Relaxed structures from a DFT study of Ti on Ga's site in InGaZnO4 (P2/m)

They can include metastable forms and reference structures, such as a clean host or a free molecule. Learned potentials proposed many of the starting structures, and made any amorphous part.

A periodic cell (Ga23In24O96TiZn24, charge +1), relaxed in HSE06:
168
Lattice="-9.4983 3.2922 -8.6329 -2.0037 -9.8765 8.6329 -7.7547 6.5843 8.6329" pbc="T T T"
O -11.448 4.938 -5.45
O -8.601 3.293 -5.306
In -10.505 -0.001 -4.311
In -7.646 1.646 -4.285
In -10.508 3.296 -4.308
O -6.646 0.006 -3.313
O -12.409 3.305 -3.31
O -9.553 -1.649 -3.19
O -9.563 1.648 -3.185
Zn -12.449 6.589 -1.384
Ga -15.296 8.23 -1.396
Zn -12.44 0.005 -1.324
Zn -6.692 -0.005 -1.313
Zn -12.444 3.3 -1.322
Zn -6.696 3.292 -1.316
Ga -9.551 -1.652 -1.243
Ga -9.559 1.644 -1.236
Ga -3.794 1.64 -1.232
Ga -9.567 4.94 -1.243
O -4.709 -0.006 -1.059
O -10.452 -3.308 -1.05
O -10.462 -0.006 -1.045
O -10.469 3.293 -1.045
O -7.708 -1.655 -0.935
O -7.714 1.643 -0.938
O -13.46 1.654 -0.932
O -13.451 4.966 -0.903
O -9.545 -4.939 0.932
O -9.541 -1.648 0.925
O -3.788 -1.644 0.926
O -9.545 1.645 0.923
O -3.787 1.637 0.913
O -15.297 4.939 0.936
O -9.553 4.935 0.924
O -12.536 -3.297 1.033
O -6.79 -3.286 1.046
O -12.537 0.003 1.036
O -6.788 -0.001 1.032
O -1.032 -0.003 1.04
O -12.539 3.289 1.047
O -6.797 3.289 1.033
O -12.572 6.603 1.103
O -15.233 8.232 1.132
Ga -13.443 -1.647 1.215
Ga -7.702 -1.64 1.248
Ga -1.948 -1.645 1.249
Ga -13.451 1.642 1.238
Ga -7.703 1.641 1.234
Zn -10.579 -6.559 1.34
Ga -7.71 -4.909 1.258
Zn -10.563 -3.286 1.323
Zn -4.808 -3.287 1.326
Zn -10.56 -0.002 1.322
Zn -4.812 -0.002 1.327
Zn -10.559 3.285 1.332
Ga -13.462 4.909 1.259
Zn -16.33 6.561 1.339
O -7.697 -4.944 3.196
O -13.438 -1.648 3.165
O -7.701 -1.642 3.192
O -1.951 -1.642 3.192
O -13.452 1.644 3.187
O -7.705 1.635 3.183
O -13.447 4.941 3.2
O -7.71 4.937 3.171
O -13.419 8.23 3.195
O -10.599 -3.293 3.311
O -4.854 -3.289 3.312
O -10.6 -0.001 3.312
O -4.86 0.001 3.313
O -16.36 3.294 3.314
O -10.6 3.287 3.321
O -4.854 3.279 3.275
O -16.354 6.586 3.324
O -10.611 6.58 3.321
In -15.369 -1.646 4.222
In -9.63 -4.935 4.326
In -3.874 -4.933 4.314
In -12.502 -3.292 4.301
In -6.752 -3.283 4.316
In -9.628 -1.645 4.318
In -3.879 -1.642 4.32
In -12.501 -0.003 4.3
In -6.754 0.002 4.328
In -15.381 1.646 4.3
In -9.628 1.642 4.326
In -3.88 1.647 4.3
In -12.502 3.282 4.321
In -6.758 3.281 4.261
In -15.381 4.935 4.327
In -9.621 4.932 4.324
In -6.739 -6.566 4.366
In -12.488 6.564 4.37
O -8.65 -6.59 5.321
O -2.903 -6.584 5.319
O -14.416 -3.273 5.29
O -8.651 -3.292 5.322
O -2.904 -3.289 5.321
O -14.415 -0.02 5.291
O -8.653 -0.001 5.327
O -14.405 3.282 5.322
O -8.629 3.289 5.324
O -5.799 -8.23 5.448
O -11.565 -4.928 5.446
O -11.568 -1.647 5.443
O -5.806 -1.641 5.445
O -17.304 1.621 5.445
O -11.562 1.633 5.448
O -5.802 1.671 5.448
O -5.799 -4.923 5.452
O -11.544 4.92 5.453
Zn -14.45 -0.005 7.249
Zn -2.937 -6.589 7.308
Zn -8.702 -3.286 7.308
Zn -8.697 0.004 7.315
Zn -14.446 3.285 7.311
Zn -8.688 3.295 7.311
Zn -8.684 6.575 7.306
Ga -5.803 -4.931 7.396
Ga -11.572 -1.646 7.384
Ga -5.804 -1.634 7.39
Ga -17.297 1.631 7.389
Ga -11.561 1.644 7.392
Ga -5.798 1.662 7.391
Ga -11.552 4.932 7.404
O -6.713 -6.584 7.584
O -12.497 -3.288 7.608
O -6.718 -3.283 7.598
O -18.185 -0.046 7.63
O -12.494 -0.002 7.612
O -6.711 0.019 7.585
O -12.469 3.288 7.597
O -6.684 3.338 7.634
O -3.951 -8.24 7.698
O -9.724 -4.935 7.701
O -3.957 -4.939 7.705
O -15.5 -1.647 7.748
O -9.731 -1.642 7.705
O -15.452 1.619 7.727
O -9.717 1.653 7.704
O -9.706 4.937 7.706
O -5.793 -4.938 9.557
O -11.557 -1.647 9.569
O -5.793 -1.634 9.554
O -11.547 1.647 9.565
O -8.804 -3.289 9.671
O -14.576 -0.019 9.732
O -8.796 0.002 9.666
O -8.791 3.293 9.675
Ga -3.949 -8.232 9.87
Zn -6.815 -6.59 9.92
Ga -9.71 -4.939 9.856
Zn -6.817 -3.284 9.917
Ti -15.457 -1.646 9.927
Ga -9.709 -1.642 9.864
Ga -9.704 1.647 9.879
Zn -12.544 -3.3 9.97
Zn -12.544 0.007 9.967
Zn -6.822 -0.002 9.959
O -9.712 -1.634 11.814
O -9.703 1.647 11.823
O -6.858 -3.279 11.908
O -12.62 0.002 11.949
In -8.762 -3.282 12.892
In -11.63 -1.646 12.953
In -8.756 0 12.959
O -10.637 -3.296 13.95
O -7.795 -4.939 13.998

A periodic cell (Ga23In24O96TiZn24, charge +1), relaxed in DD-r2SCAN (24.7% exact exchange):
168
Lattice="-9.4467 3.2725 -8.5453 -1.9887 -9.8174 8.5453 -7.7065 6.545 8.5453" pbc="T T T"
O -11.385 4.909 -5.391
O -8.553 3.273 -5.251
In -10.447 -0.001 -4.262
In -10.449 3.276 -4.259
In -7.604 1.636 -4.234
O -6.61 0.005 -3.269
O -12.339 3.286 -3.267
O -9.5 -1.639 -3.149
O -9.511 1.638 -3.144
Zn -12.375 6.547 -1.355
Ga -15.212 8.181 -1.365
Zn -12.367 0.005 -1.297
Zn -6.652 -0.004 -1.286
Zn -12.372 3.279 -1.295
Zn -6.657 3.272 -1.289
Ga -9.499 -1.641 -1.218
Ga -9.507 1.634 -1.212
Ga -3.775 1.631 -1.208
Ga -9.513 4.91 -1.219
O -10.393 -3.288 -1.029
O -10.402 -0.006 -1.025
O -4.683 -0.006 -1.039
O -10.409 3.273 -1.025
O -7.666 -1.644 -0.92
O -13.385 1.643 -0.917
O -7.672 1.634 -0.924
O -13.376 4.934 -0.889
O -9.488 -4.91 0.929
O -9.485 -1.639 0.922
O -3.766 -1.633 0.923
O -9.488 1.634 0.921
O -3.764 1.628 0.911
O -15.207 4.91 0.933
O -9.496 4.905 0.921
O -12.464 -3.278 1.025
O -6.751 -3.265 1.038
O -12.465 0.002 1.028
O -6.75 0 1.023
O -1.028 -0.002 1.032
O -12.466 3.267 1.039
O -6.758 3.27 1.026
O -12.494 6.559 1.088
O -15.151 8.183 1.115
Ga -7.664 -4.878 1.244
Ga -13.364 -1.637 1.205
Ga -7.656 -1.629 1.234
Ga -1.936 -1.635 1.236
Ga -13.371 1.631 1.226
Ga -7.657 1.632 1.223
Ga -13.382 4.878 1.247
Zn -10.52 -6.52 1.323
Zn -10.504 -3.267 1.307
Zn -4.782 -3.267 1.31
Zn -10.501 -0.002 1.306
Zn -4.787 -0.001 1.311
Zn -10.5 3.265 1.316
Zn -16.239 6.522 1.322
O -13.358 -1.638 3.137
O -7.665 4.907 3.143
O -7.651 -4.915 3.167
O -7.656 -1.631 3.162
O -1.938 -1.632 3.163
O -13.373 1.635 3.158
O -7.66 1.625 3.153
O -4.826 3.259 3.245
O -13.367 4.912 3.17
O -13.342 8.181 3.17
O -10.537 -3.273 3.28
O -4.825 -3.269 3.281
O -10.538 -0.001 3.281
O -4.832 0.001 3.282
O -16.265 3.275 3.283
O -10.538 3.268 3.29
O -16.258 6.547 3.292
O -10.55 6.541 3.29
In -15.279 -1.636 4.186
In -6.717 3.262 4.225
In -6.699 -6.526 4.329
In -9.573 -4.906 4.287
In -3.85 -4.903 4.276
In -12.429 -3.272 4.263
In -6.712 -3.263 4.278
In -9.571 -1.635 4.281
In -3.856 -1.632 4.282
In -12.428 -0.003 4.263
In -6.714 0.003 4.29
In -15.291 1.636 4.262
In -9.571 1.633 4.289
In -3.857 1.637 4.262
In -12.429 3.262 4.283
In -15.291 4.906 4.289
In -9.564 4.902 4.287
In -12.415 6.525 4.333
O -14.332 -3.253 5.246
O -14.331 -0.02 5.247
O -8.599 -6.55 5.277
O -2.886 -6.544 5.274
O -8.6 -3.272 5.277
O -2.886 -3.269 5.276
O -8.601 -0.001 5.283
O -14.321 3.262 5.277
O -8.578 3.27 5.28
O -5.765 -8.181 5.402
O -11.497 -4.899 5.399
O -5.764 -4.893 5.405
O -11.5 -1.637 5.397
O -5.772 -1.631 5.399
O -17.204 1.612 5.399
O -11.494 1.623 5.401
O -5.768 1.661 5.401
O -11.476 4.89 5.407
Zn -2.917 -6.548 7.248
Zn -8.647 -3.267 7.248
Zn -14.362 -0.003 7.191
Zn -8.63 6.537 7.247
Ga -5.769 -4.901 7.332
Ga -11.504 -1.636 7.322
Ga -5.77 -1.625 7.326
Zn -8.643 0.003 7.255
Ga -17.198 1.622 7.326
Ga -11.493 1.634 7.329
Ga -5.764 1.651 7.328
Zn -14.358 3.267 7.251
Zn -8.634 3.274 7.251
Ga -11.484 4.902 7.34
O -6.671 -6.544 7.515
O -12.421 -3.268 7.54
O -6.677 -3.264 7.53
O -12.418 -0.002 7.544
O -6.67 0.019 7.518
O -12.394 3.268 7.529
O -3.927 -8.19 7.625
O -9.667 -4.905 7.627
O -3.934 -4.909 7.632
O -9.673 -1.632 7.631
O -18.078 -0.044 7.562
O -9.66 1.643 7.63
O -6.644 3.317 7.567
O -9.649 4.907 7.633
O -15.408 -1.637 7.673
O -15.362 1.611 7.653
O -5.755 -4.908 9.468
O -11.486 -1.637 9.479
O -5.755 -1.624 9.465
O -11.475 1.638 9.474
O -8.751 -3.269 9.576
O -14.483 -0.014 9.63
O -8.742 0.002 9.57
O -8.738 3.273 9.579
Ga -3.922 -8.182 9.77
Zn -6.775 -6.55 9.818
Ga -9.648 -4.91 9.757
Zn -6.777 -3.264 9.815
Ti -15.363 -1.636 9.822
Ga -9.648 -1.632 9.765
Ga -9.643 1.637 9.778
Zn -12.469 -3.281 9.867
Zn -12.469 0.008 9.864
Zn -6.781 -0.002 9.855
O -9.651 -1.624 11.697
O -9.643 1.637 11.706
O -6.814 -3.259 11.79
O -12.543 0.002 11.83
In -8.706 -3.263 12.768
In -11.559 -1.636 12.828
In -8.701 0 12.834
O -10.571 -3.276 13.818
O -7.746 -4.909 13.867

A periodic cell (Ga23In24O96TiZn24, charge +1), relaxed in r2SCAN:
168
Lattice="-9.5138 3.2959 -8.5977 -2.0024 -9.8877 8.5977 -7.7605 6.5918 8.5977" pbc="T T T"
O -11.465 4.943 -5.429
O -8.612 3.296 -5.29
In -10.52 -0.001 -4.289
In -7.657 1.648 -4.259
In -10.523 3.3 -4.286
O -6.658 0.004 -3.28
O -12.427 3.309 -3.281
O -9.567 -1.65 -3.165
O -9.578 1.65 -3.161
Zn -12.465 6.597 -1.365
Ga -15.318 8.239 -1.373
Zn -12.455 0.006 -1.303
Zn -6.7 -0.005 -1.289
Zn -12.46 3.304 -1.301
Zn -6.705 3.296 -1.292
Ga -9.567 -1.653 -1.222
Ga -9.576 1.646 -1.217
Ga -3.802 1.642 -1.211
Ga -9.584 4.946 -1.223
O -10.471 -3.312 -1.031
O -10.481 -0.006 -1.026
O -4.721 -0.006 -1.04
O -10.488 3.296 -1.026
O -7.718 -1.657 -0.922
O -7.724 1.646 -0.927
O -13.476 1.656 -0.921
O -13.465 4.973 -0.892
O -9.557 -4.945 0.931
O -9.555 -1.651 0.925
O -3.795 -1.645 0.927
O -9.559 1.646 0.924
O -3.793 1.639 0.915
O -15.316 4.945 0.936
O -9.568 4.941 0.924
O -12.545 -3.301 1.025
O -6.794 -3.289 1.039
O -12.547 0.003 1.028
O -6.792 0 1.024
O -1.027 -0.003 1.032
O -12.549 3.292 1.04
O -6.801 3.294 1.026
O -12.578 6.606 1.097
O -15.259 8.241 1.123
Ga -7.716 -4.914 1.249
Ga -13.456 -1.649 1.208
Ga -7.709 -1.642 1.238
Ga -1.947 -1.647 1.239
Ga -13.465 1.643 1.229
Ga -7.711 1.643 1.226
Zn -10.59 -6.57 1.327
Zn -10.577 -3.291 1.312
Zn -4.815 -3.291 1.315
Zn -10.574 -0.003 1.311
Zn -4.82 -0.002 1.316
Zn -10.574 3.288 1.321
Ga -13.474 4.913 1.251
Zn -16.35 6.572 1.325
O -7.705 -4.95 3.184
O -13.452 -1.649 3.151
O -7.711 -1.643 3.179
O -1.952 -1.644 3.178
O -13.467 1.647 3.173
O -7.715 1.636 3.17
O -13.462 4.948 3.187
O -7.721 4.942 3.158
O -13.436 8.24 3.197
O -10.611 -3.296 3.293
O -4.859 -3.293 3.294
O -10.611 -0.001 3.294
O -4.866 0.001 3.295
O -16.38 3.299 3.296
O -10.612 3.291 3.303
O -4.86 3.282 3.256
O -16.371 6.595 3.305
O -10.625 6.588 3.304
In -15.388 -1.648 4.209
In -6.765 3.285 4.25
In -9.641 -4.941 4.314
In -3.877 -4.939 4.302
In -12.516 -3.295 4.288
In -6.759 -3.286 4.303
In -9.639 -1.647 4.308
In -3.882 -1.644 4.308
In -12.515 -0.003 4.288
In -6.761 0.003 4.317
In -15.399 1.648 4.287
In -9.639 1.644 4.316
In -3.884 1.649 4.286
In -12.517 3.286 4.309
In -15.399 4.941 4.315
In -9.632 4.937 4.313
In -6.746 -6.573 4.359
In -12.503 6.571 4.363
O -8.661 -6.595 5.319
O -2.906 -6.591 5.314
O -14.433 -3.276 5.281
O -8.66 -3.295 5.317
O -2.906 -3.292 5.315
O -14.432 -0.021 5.282
O -8.662 -0.001 5.323
O -14.422 3.285 5.317
O -8.638 3.293 5.319
O -5.803 -8.239 5.44
O -11.578 -4.933 5.435
O -5.803 -4.927 5.442
O -11.582 -1.649 5.434
O -5.811 -1.643 5.435
O -17.324 1.622 5.435
O -11.575 1.634 5.438
O -5.807 1.674 5.438
O -11.556 4.924 5.444
Zn -14.466 -0.006 7.234
Zn -2.937 -6.596 7.295
Zn -8.709 -3.289 7.295
Zn -8.704 0.004 7.303
Zn -14.46 3.289 7.298
Zn -8.694 3.298 7.299
Zn -8.69 6.583 7.294
Ga -5.81 -4.936 7.382
Ga -11.588 -1.648 7.371
Ga -5.812 -1.635 7.375
Ga -17.319 1.633 7.375
Ga -11.577 1.646 7.378
Ga -5.804 1.664 7.377
Ga -11.566 4.937 7.389
O -6.724 -6.591 7.567
O -12.517 -3.292 7.593
O -6.73 -3.286 7.582
O -18.209 -0.047 7.616
O -12.514 -0.001 7.597
O -6.721 0.02 7.568
O -12.487 3.292 7.582
O -6.695 3.343 7.621
O -3.951 -8.249 7.675
O -9.734 -4.939 7.677
O -3.958 -4.944 7.68
O -15.513 -1.648 7.714
O -9.74 -1.643 7.68
O -15.465 1.62 7.703
O -9.725 1.655 7.68
O -9.714 4.942 7.683
O -5.797 -4.943 9.523
O -11.571 -1.649 9.534
O -5.798 -1.635 9.519
O -11.559 1.649 9.53
O -8.807 -3.292 9.629
O -8.798 0.002 9.622
O -8.792 3.296 9.632
O -14.581 -0.015 9.691
Ga -3.946 -8.241 9.825
Ga -9.717 -4.944 9.813
Ga -9.716 -1.643 9.821
Ga -9.709 1.648 9.834
Zn -6.822 -6.597 9.874
Zn -12.56 -3.304 9.924
Zn -6.824 -3.287 9.871
Ti -15.468 -1.648 9.888
Zn -12.559 0.008 9.921
Zn -6.828 -0.002 9.912
O -9.72 -1.634 11.766
O -9.71 1.648 11.774
O -6.862 -3.281 11.854
O -12.632 0.002 11.896
In -8.768 -3.286 12.845
In -11.64 -1.648 12.906
In -8.762 0 12.913
O -10.644 -3.299 13.91
O -7.801 -4.944 13.951
